Relaxed structures: P6/mmm NdGa2(10-11) on Fm-3m Cu(111)

3 cells of NdGa2(10-11) on 13 of Cu(111), with [1-210] along [1-21]; the film is strained by +3.3% and −3.1% in the plane and +0.1% along its normal. The learned potential PET-MAD placed the film on the substrate, for up to three pairs of terminations. DFT then relaxed up to 6 Å on each side of the interface, with the rest of the substrate held and the rest of the film rigid, and the same atoms of each slab alone.

The interface (78 Cu, 30 Ga and 15 Nd atoms), relaxed in r2SCAN+rVV10:
123
Lattice="0 4.3716 0 -16.4056 -2.1858 0 0 0 38.4" pbc="T T F"
Cu -15.143 -1.462 7.1
Cu -12.619 -1.462 7.1
Cu -13.881 0.724 7.1
Cu -11.357 0.724 7.1
Cu -8.833 0.724 7.1
Cu -6.309 0.724 7.1
Cu -3.785 0.724 7.1
Cu -1.261 0.724 7.1
Cu -10.095 2.909 7.1
Cu -7.571 2.909 7.1
Cu -5.047 2.909 7.1
Cu -2.523 2.909 7.1
Cu 0.001 2.909 7.1
Cu -13.882 -0.734 9.127
Cu -11.358 -0.734 9.127
Cu -8.834 -0.734 9.127
Cu -6.31 -0.734 9.127
Cu -15.144 1.452 9.127
Cu -12.62 1.452 9.127
Cu -10.096 1.452 9.127
Cu -7.572 1.452 9.127
Cu -5.048 1.452 9.127
Cu -2.524 1.452 9.127
Cu 0 1.452 9.127
Cu -3.786 3.638 9.127
Cu -1.262 3.638 9.127
Cu -16.401 -2.184 11.16
Cu -15.139 0.002 11.16
Cu -12.615 0.002 11.16
Cu -10.091 0.002 11.16
Cu -7.567 0.002 11.16
Cu -5.043 0.002 11.16
Cu -2.519 0.002 11.16
Cu -13.877 2.188 11.16
Cu -11.353 2.188 11.16
Cu -8.829 2.188 11.16
Cu -6.305 2.188 11.16
Cu -3.781 2.188 11.16
Cu -1.257 2.188 11.16
Cu -12.617 -1.459 13.213
Cu -15.146 -1.45 13.224
Cu -13.881 0.74 13.206
Cu -11.37 0.729 13.202
Cu -8.835 0.737 13.213
Cu -6.308 0.731 13.209
Cu -3.783 0.749 13.201
Cu -1.273 0.733 13.214
Cu -10.092 2.928 13.197
Cu -7.572 2.925 13.208
Cu -5.054 2.925 13.209
Cu -2.526 2.915 13.211
Cu 0 2.914 13.205
Cu -13.856 -0.701 15.239
Cu -10.123 1.478 15.209
Cu -7.556 1.464 15.245
Cu -5.061 1.49 15.25
Cu -1.255 3.625 15.248
Cu -3.782 3.689 15.212
Cu -11.358 -0.716 15.259
Cu -8.816 -0.709 15.258
Cu -6.305 -0.718 15.28
Cu -15.145 1.449 15.251
Cu -0.025 1.448 15.264
Cu -12.611 1.458 15.281
Cu -2.531 1.484 15.298
Cu -8.871 2.15 17.213
Cu -13.874 2.233 17.244
Cu -15.147 -0.05 17.271
Cu -10.051 0.023 17.258
Cu -2.477 -0.013 17.276
Cu -5.001 0.091 17.276
Cu -16.39 2.11 17.302
Cu -11.383 2.255 17.345
Cu -3.835 2.299 17.273
Cu -12.604 0.028 17.43
Cu -7.527 0.031 17.374
Cu -6.378 2.195 17.384
Cu -1.299 2.176 17.45
Ga -16.28 -1.029 19.359
Ga -10.831 1.029 19.354
Ga -5.327 3.231 19.352
Nd -8.721 -1.144 19.814
Nd -14.184 1.101 19.823
Nd -3.245 1.08 19.819
Ga -11.935 -1.123 19.892
Ga -6.468 1.037 19.851
Ga -0.991 3.314 19.88
Ga -13.299 -1.11 22.026
Ga -7.823 1.062 22.014
Ga -2.361 3.271 22.018
Nd -11.012 1.076 22.447
Nd -0.075 1.085 22.446
Nd -5.546 3.259 22.441
Ga -8.709 -1.12 22.896
Ga -14.176 1.075 22.904
Ga -3.238 1.08 22.902
Ga -10.156 -1.11 24.836
Ga -15.624 1.076 24.836
Ga -4.687 1.076 24.836
Nd -13.325 -1.111 25.247
Nd -7.857 1.074 25.247
Nd -2.388 3.26 25.247
Ga -11.022 1.077 25.666
Ga -0.085 1.077 25.666
Ga -5.554 3.262 25.666
Ga -12.475 1.071 27.699
Ga -1.538 1.071 27.699
Ga -7.006 3.257 27.699
Nd -10.16 -1.115 28.011
Nd -15.629 1.071 28.011
Nd -4.692 1.071 28.011
Ga -13.246 -1.114 28.718
Ga -7.777 1.071 28.718
Ga -2.308 3.257 28.718
Ga -15.127 -1.119 30.395
Ga -9.659 1.066 30.395
Ga -4.19 3.252 30.395
Nd -12.705 1.069 31.003
Nd -1.768 1.069 31.003
Nd -7.236 3.255 31.003
Ga -10.651 -1.119 31.208
Ga -16.119 1.067 31.208
Ga -5.182 1.067 31.208

The strained slab of P6/mmm NdGa2(10-11) alone (30 Ga and 15 Nd atoms), relaxed in r2SCAN+rVV10:
45
Lattice="0 4.3716 0 -16.4056 -2.1858 0 0 0 25.6" pbc="T T F"
Ga -16.088 -1.125 6.912
Ga -10.62 1.06 6.912
Ga -5.151 3.246 6.912
Nd -8.544 -1.125 7.22
Nd -14.012 1.06 7.22
Nd -3.075 1.06 7.22
Ga -11.624 -1.126 7.706
Ga -6.156 1.06 7.706
Ga -0.687 3.245 7.706
Ga -13.33 -1.125 9.512
Ga -7.861 1.061 9.512
Ga -2.393 3.247 9.512
Nd -11.008 1.062 10.056
Nd -0.071 1.062 10.056
Nd -5.54 3.248 10.056
Ga -8.617 -1.125 10.486
Ga -14.085 1.061 10.486
Ga -3.148 1.061 10.486
Ga -10.149 -1.124 12.382
Ga -15.618 1.062 12.382
Ga -4.681 1.062 12.382
Nd -13.319 -1.126 12.793
Nd -7.85 1.06 12.793
Nd -2.381 3.246 12.793
Ga -11.016 1.062 13.212
Ga -0.079 1.062 13.212
Ga -5.547 3.248 13.212
Ga -12.468 1.057 15.245
Ga -1.531 1.057 15.245
Ga -7 3.242 15.245
Nd -10.154 -1.129 15.556
Nd -15.622 1.057 15.556
Nd -4.685 1.057 15.556
Ga -13.239 -1.129 16.264
Ga -7.77 1.057 16.264
Ga -2.302 3.243 16.264
Ga -15.12 -1.134 17.941
Ga -9.652 1.052 17.941
Ga -4.183 3.238 17.941
Nd -12.698 1.055 18.549
Nd -1.761 1.055 18.549
Nd -7.23 3.241 18.549
Ga -10.644 -1.133 18.754
Ga -16.113 1.052 18.754
Ga -5.176 1.053 18.754
